Relaxed surfaces of Cd7S8Zn2Cl2 (P-4m2)

Miller indices refer to the conventional cell with roughly a = 4.1 Å, c = 27.8 Å. A slab's termination, or an adsorbate's site, needn't be the most stable one. Unless it was free, the lattice is the bulk crystal's, which may come from another functional.

A (001) slab (7 Cd, 2 Cl, 8 S and 2 Zn atoms), relaxed in r2SCAN+rVV10:
19
Lattice="4.0338 0 0 0 4.0338 0 0 0 40.3824" pbc="T T F"
Cl 2.017 0 7.174
Cd 0 0 8.642
S 0 2.017 10.148
Cd 2.017 2.017 11.665
S 2.017 0 13.185
Zn 0 0 14.412
S 0 2.017 15.637
Cd 2.017 2.017 17.157
S 2.017 0 18.674
Cd 0 0 20.191
S 0 2.017 21.708
Cd 2.017 2.017 23.225
S 2.017 0 24.745
Zn 0 0 25.971
S 0 2.017 27.197
Cd 2.017 2.017 28.718
S 2.017 0 30.235
Cd 0 0 31.741
Cl 0 2.017 33.208

A (001) slab (14 Cd, 4 Cl, 16 S and 4 Zn atoms), relaxed in r2SCAN+rVV10 with the first 20 atoms held:
38
Lattice="4.0338 0 0 0 4.0338 0 0 0 68.5779" pbc="T T F"
Cd 0 0 20.191
S 0 2.017 21.708
Cd 2.017 2.017 23.225
S 2.017 0 24.745
Zn 0 0 25.971
S 0 2.017 27.198
Cd 2.017 2.017 28.718
S 2.017 0 30.234
Cd 0 0 31.737
Cl 0 2.017 33.192
Cl 2.017 0 35.386
Cd 0 0 36.841
S 0 2.017 38.344
Cd 2.017 2.017 39.86
S 2.017 0 41.38
Zn 0 0 42.606
S 0 2.017 43.833
Cd 2.017 2.017 45.353
S 2.017 0 46.87
Cd 0 0 48.387
Cl 2.017 0 7.174
Cd 0 0 8.642
S 0 2.017 10.148
Cd 2.017 2.017 11.665
S 2.017 0 13.185
Zn 0 0 14.412
S 0 2.017 15.637
Cd 2.017 2.017 17.157
S 2.017 0 18.674
S 0 2.017 49.904
Cd 2.017 2.017 51.421
S 2.017 0 52.94
Zn 0 0 54.166
S 0 2.017 55.393
Cd 2.017 2.017 56.913
S 2.017 0 58.43
Cd 0 0 59.936
Cl 0 2.017 61.404
